Relaxed crystal structures

Pt4Sn4Te3S (R3), relaxed in r2SCAN+rVV10:
{"group": "R3", "cell": {"a": 9.056, "c": 11.258}, "sites": [["Pt", "3a", 0, 0, 0], ["Pt", "9b", 0.1621, 0.8335, 0.3314], ["S", "3a", 0, 0, 0.3775], ["Te", "9b", 0.9171, 0.3349, 0.2062], ["Sn", "3a", 0, 0, 0.6113], ["Sn", "9b", 0.7481, 0.9945, 0.1232]]}

Rh2SnTe (Pmn21), relaxed in r2SCAN+rVV10:
{"group": "Pmn2_1", "cell": {"a": 3.896, "b": 5.998, "c": 6.361}, "sites": [["Rh", "2a", 0, 0.7535, 0.192], ["Rh", "2a", 0, 0.2597, 0.304], ["Sn", "2a", 0, 0.9534, 0.598], ["Te", "2a", 0, 0.4391, 0.914]]}

Ru2SnTe (Pmn21), relaxed in r2SCAN+rVV10:
{"group": "Pmn2_1", "cell": {"a": 3.662, "b": 6.052, "c": 6.636}, "sites": [["Ru", "2a", 0, 0.7435, 0.197], ["Ru", "2a", 0, 0.2648, 0.2886], ["Sn", "2a", 0, 0.9587, 0.5714], ["Te", "2a", 0, 0.4393, 0.9195]]}

RhPd3SnTe (Pmn21), relaxed in r2SCAN+rVV10:
{"group": "Pmn2_1", "cell": {"a": 4.097, "b": 6.492, "c": 7.843}, "sites": [["Pd", "2a", 0, 0.7533, 0.21], ["Pd", "2a", 0, 0.3223, 0.3645], ["Rh", "2a", 0, 0.9246, 0.5949], ["Pd", "2a", 0, 0.3668, 0.9751], ["Sn", "2a", 0, 0.5178, 0.6636], ["Te", "2a", 0, 0.9677, 0.9165]]}

RhIrSnTe (Pmn21), relaxed in r2SCAN+rVV10:
{"group": "Pmn2_1", "cell": {"a": 3.963, "b": 5.964, "c": 6.344}, "sites": [["Ir", "2a", 0, 0.7552, 0.192], ["Rh", "2a", 0, 0.2601, 0.301], ["Sn", "2a", 0, 0.9532, 0.598], ["Te", "2a", 0, 0.4369, 0.9113]]}

SnRuTe (P21/c), relaxed in r2SCAN+rVV10:
{"group": "P2_1/c", "cell": {"a": 6.816, "b": 6.738, "c": 6.788, "beta": 123.67}, "sites": [["Ru", "4e", 0.2381, -0.0068, 0.2407], ["Sn", "4e", 0.349, 0.3379, 0.1489], ["Te", "4e", 0.16, 0.6281, 0.3345]]}

Rh2SnTe (P21/m), relaxed in r2SCAN+rVV10:
{"group": "P2_1/m", "cell": {"a": 5.95, "b": 3.901, "c": 6.425, "beta": 90.02}, "sites": [["Rh", "2e", 0.0084, 0.25, 0.192], ["Rh", "2e", 0.507, 0.25, 0.2993], ["Sn", "2e", 0.1951, 0.25, 0.5879], ["Te", "2e", 0.7036, 0.25, 0.9073]]}

NiRhSnTe (P21/m), relaxed in r2SCAN:
{"group": "P2_1/m", "cell": {"a": 5.336, "b": 3.995, "c": 6.918, "beta": 89.81}, "sites": [["Rh", "2e", -0.0034, 0.25, 0.2373], ["Ni", "2e", 0.5034, 0.25, 0.25], ["Sn", "2e", 0.2498, 0.25, 0.5752], ["Te", "2e", 0.7322, 0.25, 0.9071]]}

Rh2SnTe (P21/m), relaxed in r2SCAN+rVV10:
{"group": "P2_1/m", "cell": {"a": 5.994, "b": 3.888, "c": 12.801, "beta": 89.78}, "sites": [["Te", "2e", 0.2932, 0.75, 0.044], ["Rh", "2e", 0.0048, 0.25, 0.1002], ["Rh", "2e", 0.5037, 0.25, 0.1497], ["Sn", "2e", 0.796, 0.75, 0.2079], ["Te", "2e", 0.1934, 0.25, 0.2974], ["Rh", "2e", 0.4853, 0.75, 0.3468], ["Rh", "2e", 0.9942, 0.75, 0.4035], ["Sn", "2e", 0.6922, 0.25, 0.4533]]}

Rh2SnTe (P21/c), relaxed in r2SCAN+rVV10:
{"group": "P2_1/c", "cell": {"a": 7.854, "b": 6.362, "c": 5.962, "beta": 90.11}, "sites": [["Rh", "4e", 0.1204, 0.198, 0.0096], ["Rh", "4e", 0.3706, 0.6939, 0.4937], ["Sn", "4e", 0.3796, 0.1, 0.3005], ["Te", "4e", 0.1328, 0.5849, 0.1981]]}

Rh2SnTe (P21), relaxed in r2SCAN+rVV10:
{"group": "P2_1", "cell": {"a": 5.477, "b": 5.21, "c": 5.208, "beta": 99.45}, "sites": [["Rh", "2a", 0.1274, 0.144, 0.9233], ["Rh", "2a", 0.2967, 0.8344, 0.4583], ["Sn", "2a", 0.8085, 0.8274, 0.5559], ["Te", "2a", 0.6774, 0.1879, 0.0314]]}

Rh2SnTe (P21/c), relaxed in r2SCAN+rVV10:
{"group": "P2_1/c", "cell": {"a": 15.877, "b": 6.721, "c": 5.723, "beta": 89.91}, "sites": [["Rh", "4e", 0.0631, 0.2468, 0.0107], ["Rh", "4e", 0.1931, 0.7249, 0.4969], ["Rh", "4e", 0.3124, 0.2167, 0.0062], ["Rh", "4e", 0.4406, 0.7177, 0.4952], ["Te", "4e", 0.0635, 0.5867, 0.2473], ["Te", "4e", 0.1925, 0.0817, 0.2849], ["Sn", "4e", 0.3198, 0.5884, 0.2155], ["Sn", "4e", 0.4375, 0.0838, 0.291]]}

RhTe (P21/c), no spin, relaxed in r2SCAN+rVV10:
{"group": "P2_1/c", "cell": {"a": 4.418, "b": 6.53, "c": 5.764, "beta": 75.45}, "sites": [["Rh", "4e", 0.3473, 0.2058, 0.0509], ["Te", "4e", 0.2273, 0.5698, 0.2425]]}
